Relaxed structures from a DFT study of these cases:
- an O vacancy with 2 N in place of 2 O beside it near the interface of amorphous HfO2 on amorphous InGa3Zn2O8
- an O vacancy near the interface of amorphous HfO2 on amorphous InGa3Zn2O8

They can include metastable forms and reference structures, such as a clean host or a free molecule. Learned potentials proposed many of the starting structures, and made any amorphous part.

A periodic cell (Ga30Hf40In10N2O157Zn20, charge +2), relaxed in r2SCAN:
259
Lattice="11 0 0 0 11 0 0 0 25.96" pbc="T T T"
Ga 0.913 4.863 0.187
O 0.67 1.383 0.435
Ga 1.889 9.325 0.525
O 4.464 10.934 0.64
O 4.598 5.716 0.717
O 0.678 7.964 0.745
Zn 4.886 1.844 0.933
O 3.535 8.438 0.875
In 9.712 2.409 1.026
O 10.326 5.804 0.957
O 7.743 9.924 1.343
O 1.912 5.552 1.648
O 7.296 5.829 1.708
Zn 7.336 0.804 1.787
Zn 7.212 7.924 1.758
In 9.841 9.817 1.849
O 1.066 10.328 1.885
Zn 5.813 4.546 2.025
Ga 1.482 1.298 2.141
O 3.271 1.961 2.101
Ga 4.643 9.752 2.083
O 6.276 2.587 2.151
Zn 2.769 3.838 2.339
Ga 0.545 6.783 2.261
O 9.192 7.781 2.314
In 3.537 6.801 2.392
O 9.408 0.852 2.465
O 0.878 3.125 2.513
O 8.947 3.632 2.541
Ga 9.005 5.499 2.534
O 5.395 8.074 2.769
O 5.882 0.025 3.085
O 1.747 7.842 3.181
O 4.258 4.792 3.265
O 3.413 10.157 3.394
O 10.684 5.761 3.561
Zn 4.164 1.007 3.653
Zn 7.575 2.866 3.654
Ga 1.568 9.667 3.658
O 1.237 0.723 4.005
Ga 0.451 4.136 4.016
O 10.38 9.632 4.03
O 8.268 6.002 4.272
In 10.148 0.829 4.483
In 9.193 7.878 4.479
Ga 5.621 7.801 4.615
Ga 6.835 10.607 4.59
O 3.759 6.979 4.652
O 7.233 8.83 4.723
O 8.092 0.976 4.985
O 10.421 2.979 5.035
O 1.953 4.694 5
Ga 3.794 5.107 5.044
O 6.671 3.585 5.149
O 3.78 1.885 5.264
O 1.79 9.416 5.54
Ga 7.434 5.16 5.648
O 5.99 6.319 5.667
Ga 2.948 8.073 5.909
In 2.027 1 5.966
O 6.031 0.169 6.156
Zn 5.127 2.831 6.202
O 4.724 8.718 6.284
O 9.962 7.739 6.419
O 10.845 0.287 6.498
Zn 0.101 9.281 6.525
Ga 7.58 1.155 6.832
Ga 10.62 3.249 6.835
O 3.975 4.484 6.82
Zn 1.873 5.128 6.965
O 1.306 2.543 7.214
Zn 6.019 7.391 7.239
Ga 4.847 10.325 7.231
O 8.271 5.226 7.33
O 2.28 7.101 7.318
O -0.001 4.949 7.395
O 3.122 10.905 7.436
O 9.176 2.328 7.579
O 6.431 2.373 7.598
Ga 9.775 6.338 7.585
O 8.345 10.81 7.948
Ga 10.021 0.641 8.167
O 7.354 7.918 8.435
O 4.849 6.59 8.539
O 0.538 9.605 8.472
In 7.78 3.571 8.84
Ga 4.444 4.598 8.759
Zn 2.148 2.28 8.867
Ga 2.268 10.134 8.908
O 5.649 10.487 8.92
Ga 3.176 7.175 8.965
O 4.034 2.789 9.143
Zn 5.565 1.554 9.238
Ga 7.497 9.606 9.187
O 10.325 6.962 9.307
O 6.151 4.652 9.532
O 2.784 5.464 9.573
O 3.445 8.887 9.572
O 10.607 1.144 9.77
Ga 10.625 8.742 9.815
O 2.334 0.548 10.013
In 6.442 6.718 10.012
O 7.306 1.936 10.18
O 8.989 9.351 10.345
O 9.016 4.233 10.438
O 1.589 3.047 10.555
Ga 9.848 6 10.841
Ga 4.917 9.928 10.764
O 6.566 8.994 10.855
In 10.553 2.892 11.03
Zn 0.728 0.198 11.18
O 5.008 0.859 11.236
Ga 2.123 4.843 11.233
O 0.752 9.211 11.219
O 8.129 6.592 11.276
In 3.239 1.957 11.415
O 0.237 4.934 11.416
O 5.136 6.51 11.606
Ga 6.5 2.007 11.807
O 3.568 3.914 11.952
Ga 8.23 8.438 11.987
Zn 7.917 4.546 12.229
O 10.57 1.323 12.446
O 4.268 9.28 12.355
Ga 4.974 4.929 12.468
O 10.327 6.955 12.576
Zn 9.075 0.23 12.724
O 2.069 6.16 12.726
O 2.157 0.748 12.788
N 6.319 3.613 12.802
O 7.257 0.711 12.941
Zn 5.51 7.915 12.928
Ga 0.147 8.574 12.868
O 9.522 9.441 12.998
Zn 2.987 10.094 13.394
O 1.035 3.481 13.453
O 9.353 4.332 13.479
O 7.322 7.977 13.519
Hf 0.216 5.295 13.579
O 1.481 8.518 14.146
Hf 0.929 1.687 14.154
N 4.546 5.491 14.332
Hf 2.849 6.832 14.469
O 4.887 6.955 14.578
Zn 8.277 6.831 14.71
Hf 6.665 0.794 14.838
O 4.911 1.918 15.019
O 10.145 2.191 15.136
Hf 5.807 3.857 15.065
O 1.567 5.54 15.219
O 2.897 10.392 15.245
O 0.228 10.866 15.172
O 7.503 2.551 15.356
O 7.3 5.194 15.427
O 10.047 5.816 15.385
O 5.434 10.312 15.522
O 8.115 10.654 15.549
Hf 9.082 3.926 15.594
O 2.219 2.004 15.75
Hf 9.652 0.593 16.24
Hf 1.329 9.486 16.228
Hf 3.947 0.671 16.385
O 7.878 7.671 16.423
O 2.614 7.752 16.511
O 10.873 7.965 16.701
Hf 6.298 8.931 16.732
O 10.963 3.911 16.918
Hf 0.568 6.068 16.909
O 5.49 4.018 17.029
Hf 1.792 3.031 17.399
O 5.407 7.212 17.426
O 8.473 4.304 17.532
O 5.769 1.079 17.58
O 10.381 10.265 17.628
Hf 6.882 5.682 17.689
O 2.43 10.47 17.672
O 9.34 1.701 17.919
O 2.153 4.96 17.934
Hf 9.204 8.39 17.864
O 3.45 2.008 18.065
O 7.605 9.708 18.059
O 5.025 9.603 18.216
Hf 3.651 8.031 18.367
O 0.855 1.791 18.622
Hf 5.336 2.872 18.736
Hf 9.976 3.592 18.806
O 10.706 5.745 18.777
O 8.211 6.814 18.791
O 1.646 7.632 19.012
Hf 10.085 0.408 19.342
O 6.071 4.849 19.34
Hf 6.404 10.983 19.333
Hf 2.69 0.48 19.475
O 3.825 6.468 19.616
O 10.133 8.391 19.642
O 6.94 2.1 19.747
Hf 1.757 5.7 19.87
O 4.64 0.906 20.077
O 3.179 9.465 20.1
O 0.719 3.939 20.211
O 8.815 4.478 20.155
O 0.822 10.758 20.182
O 8.375 10.847 20.23
O 4.288 3.423 20.41
Hf 9.466 6.431 20.446
O 9.839 2.112 20.498
Hf 0.984 8.763 20.611
O 6.176 9.759 21.025
Hf 4.788 5.319 21.101
O 2.355 1.704 21.158
Hf 7.674 3.213 21.296
O 0.428 6.745 21.259
O 8.118 7.663 21.349
Hf 0.555 2.417 21.542
O 2.68 5.562 21.674
O 6.672 4.866 21.932
Hf 4.383 9.031 21.863
Hf 8.149 9.603 21.863
Hf 4.254 2.026 22.005
O 5.334 7.165 21.996
O 10.326 9.506 21.954
O 2.331 8.377 22.176
O 9.156 5.604 22.397
O 6.273 2.111 22.481
O 4.174 10.956 22.51
O 4.279 3.978 22.872
Hf 7.281 6.627 22.919
O 8.733 2.817 22.983
O 0.534 3.543 23.149
Hf 1.677 6.686 23.07
O 0.454 0.975 23.244
O 7.313 8.643 23.542
O 8.726 10.754 23.528
Hf 10.72 10.166 23.767
Hf 9.661 4.414 23.937
O 0.353 8.184 23.94
O 4.349 8.915 23.997
O 3.233 1.738 24.058
Hf 7.168 2.147 24.393
O 3.178 6.325 24.374
O 0.364 5.784 24.521
O 5.871 5.913 24.452
Hf 3.985 10.859 24.545
O 6.125 0.276 24.611
Hf 1.321 2.18 24.681
O 8.6 6.402 24.674
Hf 4.202 4.451 24.761
O 1.972 10.319 24.955
O 8.111 3.828 25.177
Hf 7.548 9.947 25.177
Hf 4.721 7.435 25.322
O 5.497 2.979 25.374
Hf 10.243 7.362 25.396
O 10.737 3.487 25.536
O 2.396 3.819 25.529
O 9.667 9.395 25.535
Zn 7.263 5.437 25.806
O 8.221 1.188 25.896
O 6.384 8.328 25.946

A periodic cell (Ga30Hf40In10N2O157Zn20, charge +1, net moment 1 μB), relaxed in r2SCAN:
259
Lattice="11 0 0 0 11 0 0 0 25.96" pbc="T T T"
O 6.274 8.362 0.002
Ga 0.779 4.829 0.206
O 0.556 1.297 0.352
Ga 1.773 9.317 0.56
O 4.46 5.73 0.706
O 4.267 10.971 0.669
O 0.554 7.962 0.761
O 3.434 8.453 0.926
Zn 4.715 1.876 0.997
O 10.188 5.805 0.958
In 9.629 2.454 1.087
O 7.613 9.977 1.335
O 1.772 5.518 1.657
O 7.135 5.872 1.685
Zn 7.218 0.863 1.756
Zn 7.035 7.984 1.814
In 9.712 9.845 1.836
O 0.956 10.329 1.916
Ga 1.325 1.281 2.1
Zn 5.694 4.572 2.078
Ga 4.484 9.775 2.13
O 3.082 2.019 2.153
O 6.163 2.616 2.156
O 0.496 3.03 2.316
Ga 0.442 6.766 2.271
O 9.018 7.815 2.305
In 3.426 6.806 2.442
O 9.28 0.872 2.468
Ga 8.819 5.606 2.542
O 8.819 3.718 2.605
Zn 2.557 3.85 2.592
O 5.237 8.091 2.886
O 5.718 0.069 3.039
O 1.633 7.849 3.171
O 4.185 4.909 3.279
O 3.273 10.191 3.455
O 10.499 5.802 3.562
Zn 4.005 1.042 3.697
Zn 7.442 2.9 3.695
Ga 1.442 9.666 3.721
Ga 0.085 4.061 3.83
O 1.11 0.764 4.024
O 10.253 9.671 4.002
O 8.051 6.13 4.26
O 1.826 4.324 4.428
In 10.025 0.821 4.511
In 9.036 7.969 4.488
Ga 6.696 10.668 4.527
O 7.091 8.908 4.72
O 3.549 6.969 4.779
Ga 5.478 7.836 4.773
O 7.948 1.055 4.911
O 10.25 2.963 5.039
Ga 3.406 5.089 4.996
O 6.487 3.721 5.106
O 3.681 1.977 5.284
O 1.614 9.35 5.588
Ga 7.267 5.266 5.657
O 5.911 6.467 5.916
In 1.88 1.213 5.962
O 5.889 0.244 6.074
Ga 2.781 8.056 6.066
Zn 4.931 3.079 6.231
O 9.811 7.869 6.42
O 4.566 8.716 6.38
O 10.777 0.346 6.557
O 3.665 4.622 6.74
Zn 10.994 9.359 6.673
Ga 7.446 1.236 6.758
Ga 10.488 3.392 6.81
Ga 4.697 10.402 7.139
O 0.008 5.108 7.202
O 8.279 5.19 7.233
O 1.147 2.664 7.289
O 2.984 0.036 7.381
O 9.067 2.355 7.485
O 6.315 2.497 7.5
Zn 1.923 5.199 7.544
Ga 9.694 6.4 7.49
Zn 5.494 7.226 7.6
O 2.168 7.255 7.589
O 8.265 10.841 7.813
Ga 9.887 0.748 8.215
O 7.142 7.812 8.475
O 0.432 9.721 8.651
O 5.605 10.568 8.745
In 7.733 3.635 8.751
Ga 7.415 9.58 8.931
Ga 2.195 10.263 8.861
Zn 1.904 2.408 8.965
Zn 5.489 1.587 9.057
O 3.914 2.822 9.162
O 4.568 6.644 9.195
O 10.002 7.027 9.238
Ga 2.769 7.317 9.394
Ga 4.318 4.666 9.489
O 3.465 9.12 9.532
O 2.429 5.386 9.561
O 6.197 4.729 9.664
O 10.461 1.282 9.834
O 7.322 1.9 9.906
O 9.387 4.083 9.954
Ga 10.683 8.66 10.005
O 2.209 0.635 10.055
O 8.991 9.515 10.239
In 6.582 6.776 10.295
Ga 9.737 5.784 10.561
O 1.301 7.804 10.6
Ga 4.813 9.976 10.623
O 1.496 3.084 10.736
O 6.518 9.162 10.651
Zn 0.582 0.285 11.069
O 5.058 0.887 11.065
In 3.34 2.05 11.283
In 10.45 2.93 11.331
O 3.831 4.203 11.42
Ga 1.991 4.845 11.38
O 8.264 6.225 11.537
Ga 6.66 1.823 11.557
O 0.135 5.216 11.593
Ga 7.931 9.662 11.757
O 0.132 9.594 11.949
O 5.52 6.551 12.063
O 4.459 9.35 12.314
N 6.513 3.524 12.419
O 7.519 0.426 12.485
Ga 1.16 8.003 12.499
Ga 5.063 4.878 12.612
O 10.892 1.331 12.676
Zn 8.013 4.765 12.83
O 2.184 6.303 12.786
O 2.757 0.913 12.938
Zn 5.756 8.136 13.169
O 1.516 3.712 13.251
O 7.666 8.706 13.259
O 10.609 7.292 13.364
O 9.726 4.015 13.487
Zn 10.446 10.507 13.491
Zn 3.366 10.145 13.58
Hf 0.303 5.38 13.743
Hf 1.448 1.941 14.025
O 2.109 8.539 14.072
N 4.452 5.021 14.367
Zn 9.003 7.753 14.36
Hf 7.273 0.542 14.497
Hf 3.281 6.709 14.656
O 5.602 1.884 14.794
O 9.008 10.537 14.826
O 7.505 4.692 14.86
O 4.986 7.859 14.941
O 0.627 10.893 15.093
Hf 5.77 3.861 15.261
O 1.697 5.549 15.313
O 8.388 1.968 15.379
O 0.09 2.402 15.537
O 10.178 5.71 15.482
O 3.326 10.397 15.498
O 6.008 10.43 15.476
O 2.833 2.223 15.552
Hf 9.275 3.896 15.688
O 8.022 7.835 16.028
Hf 9.982 0.798 16.142
Hf 1.606 9.354 16.104
Hf 4.423 0.87 16.196
Hf 6.161 8.618 16.493
O 2.717 7.554 16.594
O 10.983 8.02 16.616
Hf 0.692 6.116 16.998
Hf 1.751 2.955 17.155
O 5.54 3.985 17.198
O 10.952 4.052 17.151
O 8.363 4.324 17.443
O 10.149 10.333 17.523
O 5.843 1.113 17.637
O 5.505 6.99 17.593
Hf 9.166 8.452 17.699
O 2.21 10.031 17.841
O 9.433 1.81 17.876
O 3.442 1.878 17.928
O 7.501 9.615 17.87
O 2.177 4.784 18.002
O 4.963 9.519 18.028
Hf 6.837 5.53 18.143
O 0.964 1.621 18.401
Hf 3.615 7.984 18.463
O 8.207 6.889 18.692
Hf 5.192 2.733 18.9
Hf 9.942 3.639 18.888
O 10.692 5.765 18.866
O 1.612 7.484 18.995
Hf 6.347 10.815 19.209
Hf 2.595 0.429 19.328
Hf 9.997 0.384 19.265
O 10.111 8.422 19.53
O 6.011 4.65 19.663
O 3.774 6.376 19.708
O 6.856 2.037 19.817
Hf 1.712 5.585 19.907
O 4.551 0.864 19.992
O 8.634 4.561 20.086
O 3.157 9.377 20.109
O 8.294 10.748 20.109
O 0.621 3.848 20.233
O 0.714 10.748 20.152
O 9.78 2.076 20.446
Hf 9.435 6.504 20.429
O 4.074 3.384 20.482
Hf 0.927 8.739 20.537
O 6.079 9.713 20.967
O 2.255 1.592 21.106
Hf 7.5 3.262 21.302
Hf 4.627 5.265 21.299
O 0.355 6.769 21.26
O 8.018 7.671 21.315
Hf 0.462 2.288 21.552
O 2.539 5.523 21.758
Hf 8.054 9.611 21.836
Hf 4.295 9.017 21.887
O 10.217 9.473 21.93
Hf 4.098 1.974 22.046
O 5.23 7.151 22.02
O 6.547 4.862 22.102
O 2.224 8.397 22.182
O 9.086 5.619 22.36
O 6.125 2.131 22.489
O 4.119 10.935 22.524
O 8.603 2.817 22.938
Hf 7.194 6.651 22.929
O 4.139 3.947 22.952
O 0.394 3.487 23.115
Hf 1.555 6.721 23.104
O 0.365 0.922 23.225
O 7.19 8.67 23.517
O 8.626 10.748 23.506
Hf 10.609 10.132 23.756
Hf 9.553 4.4 23.895
O 0.217 8.165 23.947
O 3.086 1.685 24.027
O 4.247 8.91 24.018
Hf 7.024 2.178 24.404
O 3.058 6.354 24.394
O 0.244 5.768 24.527
O 5.756 5.959 24.468
O 6.002 0.289 24.648
O 8.483 6.423 24.65
Hf 3.856 10.838 24.576
Hf 1.185 2.178 24.666
Hf 4.067 4.479 24.847
O 1.869 10.238 24.949
O 7.971 3.868 25.119
Hf 7.438 9.967 25.173
O 5.351 2.98 25.408
Hf 10.12 7.346 25.419
Hf 4.614 7.447 25.357
O 10.596 3.472 25.513
O 2.257 3.804 25.497
O 9.546 9.39 25.534
Zn 7.147 5.46 25.799
O 8.12 1.24 25.881

A periodic cell (Ga30Hf40In10N2O157Zn20, charge +1, net moment 1 μB), relaxed in r2SCAN:
259
Lattice="11 0 0 0 11 0 0 0 25.96" pbc="T T T"
Ga 0.848 4.824 0.195
O 0.618 1.288 0.332
Ga 1.82 9.308 0.544
O 4.513 5.722 0.698
O 4.302 10.966 0.665
O 0.605 7.953 0.771
O 10.247 5.793 0.949
O 3.479 8.444 0.912
Zn 4.755 1.87 0.987
In 9.684 2.452 1.08
O 7.657 9.961 1.326
O 1.822 5.505 1.659
O 7.171 5.858 1.682
Zn 7.265 0.848 1.751
Zn 7.07 7.967 1.801
In 9.756 9.828 1.823
O 1.002 10.32 1.901
Zn 5.719 4.563 2.049
Ga 1.368 1.268 2.086
O 3.124 2.011 2.15
O 6.2 2.607 2.148
Ga 4.52 9.768 2.12
O 0.536 3.014 2.312
Ga 0.484 6.748 2.273
O 9.05 7.792 2.295
In 3.466 6.797 2.426
O 9.32 0.86 2.453
Ga 8.856 5.597 2.531
O 8.86 3.708 2.602
Zn 2.596 3.837 2.594
O 5.268 8.081 2.879
O 5.752 0.059 3.026
O 1.671 7.835 3.172
O 4.223 4.905 3.28
O 3.31 10.177 3.451
O 10.53 5.787 3.559
Zn 4.036 1.029 3.692
Zn 7.467 2.897 3.683
Ga 1.477 9.655 3.704
Ga 0.112 4.043 3.825
O 1.133 0.745 4.008
O 10.278 9.651 3.981
O 8.069 6.117 4.245
O 1.854 4.312 4.425
In 10.038 0.803 4.486
In 9.049 7.958 4.469
Ga 6.708 10.649 4.524
O 7.105 8.891 4.725
O 3.565 6.968 4.778
Ga 5.489 7.83 4.769
O 7.956 1.034 4.9
O 10.274 2.938 5.027
Ga 3.43 5.09 4.987
O 6.515 3.687 5.119
O 3.692 1.951 5.285
Ga 7.268 5.259 5.629
O 1.639 9.354 5.576
In 1.885 1.188 5.944
O 5.902 6.443 5.899
O 5.884 0.222 6.066
Ga 2.787 8.049 6.061
Zn 4.931 3.069 6.222
O 9.824 7.845 6.396
O 4.565 8.711 6.392
O 10.768 0.303 6.514
Zn 0.013 9.322 6.645
Ga 7.432 1.225 6.739
O 3.673 4.616 6.736
Ga 10.485 3.361 6.802
Ga 4.69 10.403 7.149
O 0.013 5.082 7.171
O 8.282 5.185 7.2
O 1.138 2.62 7.283
O 2.972 0.03 7.397
O 9.05 2.326 7.461
O 6.292 2.465 7.508
Zn 1.922 5.181 7.516
Ga 9.708 6.377 7.462
O 2.154 7.245 7.578
Zn 5.434 7.185 7.582
O 8.223 10.822 7.801
Ga 9.87 0.691 8.143
O 7.066 7.815 8.445
O 0.422 9.677 8.623
In 7.688 3.66 8.685
O 5.569 10.593 8.774
Zn 1.945 2.349 8.937
Ga 7.363 9.566 8.926
Ga 2.17 10.245 8.866
Zn 5.473 1.608 9.095
O 3.887 2.812 9.174
O 4.5 6.63 9.203
O 9.972 7.016 9.211
Ga 2.708 7.307 9.4
Ga 4.284 4.641 9.496
O 2.371 5.369 9.547
O 6.152 4.743 9.588
O 3.426 9.103 9.569
O 10.504 1.161 9.746
O 9.415 4.082 9.802
O 7.323 1.99 9.953
Ga 10.621 8.666 9.986
O 2.221 0.605 10.078
O 8.919 9.477 10.211
In 6.475 6.791 10.259
Ga 9.679 5.762 10.513
O 1.227 7.799 10.605
Ga 4.767 9.998 10.649
O 1.441 3.061 10.693
O 6.443 9.125 10.654
Zn 0.625 0.251 11.132
O 5.026 0.943 11.095
In 10.369 2.801 11.09
Ga 1.844 4.811 11.315
In 3.269 2.042 11.36
O 3.808 4.159 11.432
O 8.136 6.115 11.398
Ga 6.675 1.792 11.588
O 0.024 5.205 11.609
Ga 7.884 9.598 11.759
O 0.025 9.588 11.966
O 5.511 6.569 12.097
O 7.462 0.324 12.444
O 4.426 9.47 12.379
Ga 1.097 8.008 12.486
O 10.712 1.357 12.557
Zn 7.662 4.711 12.593
O 2.408 6.274 12.595
Ga 4.259 5.414 12.678
O 2.502 0.945 12.947
N 6.627 3.101 13.027
Zn 5.713 8.201 13.177
O 7.675 8.508 13.168
O 1.295 3.724 13.258
O 10.586 7.241 13.339
Zn 10.193 10.6 13.42
O 9.281 4.296 13.594
Zn 3.22 10.218 13.595
Hf 0.076 5.312 13.764
O 2.021 8.527 14.033
Hf 1.193 1.963 14.126
Hf 6.972 0.794 14.405
Zn 8.971 7.68 14.356
N 4.294 5.134 14.482
O 8.718 10.695 14.714
Hf 3.168 6.905 14.814
O 4.947 7.943 14.949
O 5.169 1.772 15.007
O 0.402 10.964 15.058
O 10.481 2.416 15.192
Hf 5.593 3.805 15.163
O 1.546 5.711 15.198
O 5.986 10.429 15.417
O 7.96 2.073 15.533
O 7.21 4.925 15.538
O 3.077 10.439 15.495
O 10.069 5.679 15.599
O 2.345 2.356 15.698
Hf 9.044 3.926 15.736
O 8.03 7.878 16.019
Hf 9.692 0.817 16.077
Hf 1.367 9.496 16.235
Hf 4.452 0.522 16.461
Hf 6.181 8.659 16.455
O 2.614 7.673 16.637
O 10.923 7.971 16.647
Hf 0.636 6.061 16.968
O 0.07 3.889 17.108
O 5.35 3.897 17.137
O 10.251 10.306 17.423
Hf 1.906 3.014 17.465
O 5.463 7.11 17.584
O 6.007 1.109 17.706
O 8.452 4.214 17.652
Hf 9.141 8.412 17.735
O 4.829 9.711 17.742
Hf 6.816 5.495 17.784
O 9.442 1.737 17.891
O 7.487 9.605 17.927
O 2.158 10.074 17.916
O 3.531 1.762 17.991
O 2.24 4.964 17.966
Hf 3.615 8.065 18.447
O 0.997 1.593 18.58
O 8.22 6.78 18.61
Hf 5.332 2.747 18.869
Hf 10.025 3.558 18.877
O 10.738 5.724 18.853
O 1.651 7.567 19.076
Hf 10.184 0.353 19.213
Hf 6.54 10.937 19.308
Hf 2.712 0.39 19.447
O 6.128 4.685 19.455
O 10.11 8.41 19.54
O 3.825 6.428 19.679
O 6.992 2.036 19.858
Hf 1.76 5.648 19.906
O 4.694 0.887 20.059
O 3.36 9.413 20.094
O 8.458 10.761 20.131
O 0.814 3.816 20.158
O 8.851 4.468 20.222
O 0.82 10.709 20.253
O 9.908 2.024 20.443
O 4.193 3.398 20.438
Hf 9.438 6.439 20.404
Hf 0.901 8.716 20.608
O 6.196 9.728 20.977
O 2.377 1.583 21.142
Hf 4.715 5.289 21.188
Hf 7.62 3.256 21.332
O 0.365 6.719 21.278
O 8.067 7.651 21.294
Hf 0.572 2.298 21.523
O 2.63 5.541 21.733
Hf 8.159 9.588 21.837
Hf 4.405 9.013 21.886
Hf 4.223 1.985 22.038
O 6.611 4.872 21.996
O 5.305 7.149 22.009
O 10.292 9.416 21.972
O 2.301 8.376 22.142
O 9.107 5.635 22.406
O 6.225 2.123 22.521
O 4.214 10.934 22.532
O 4.228 3.957 22.907
Hf 7.249 6.641 22.924
O 8.692 2.801 22.973
O 0.458 3.492 23.092
Hf 1.632 6.706 23.094
O 0.444 0.919 23.208
O 7.257 8.661 23.503
O 8.709 10.731 23.514
Hf 10.7 10.135 23.783
Hf 9.625 4.397 23.903
O 3.167 1.691 24.032
O 0.323 8.166 23.967
O 4.299 8.9 24.017
Hf 7.098 2.172 24.426
O 5.813 5.937 24.449
O 3.119 6.34 24.389
O 0.307 5.761 24.516
Hf 1.254 2.176 24.65
Hf 3.918 10.834 24.569
O 6.069 0.277 24.669
O 8.53 6.45 24.677
Hf 4.136 4.462 24.8
O 1.916 10.238 24.936
O 8.039 3.872 25.129
Hf 7.503 9.949 25.162
O 5.415 2.977 25.406
Hf 10.19 7.335 25.411
Hf 4.668 7.43 25.351
O 10.668 3.465 25.509
O 2.322 3.807 25.476
O 9.62 9.387 25.541
Zn 7.203 5.463 25.794
O 8.193 1.232 25.89
O 6.33 8.343 25.945
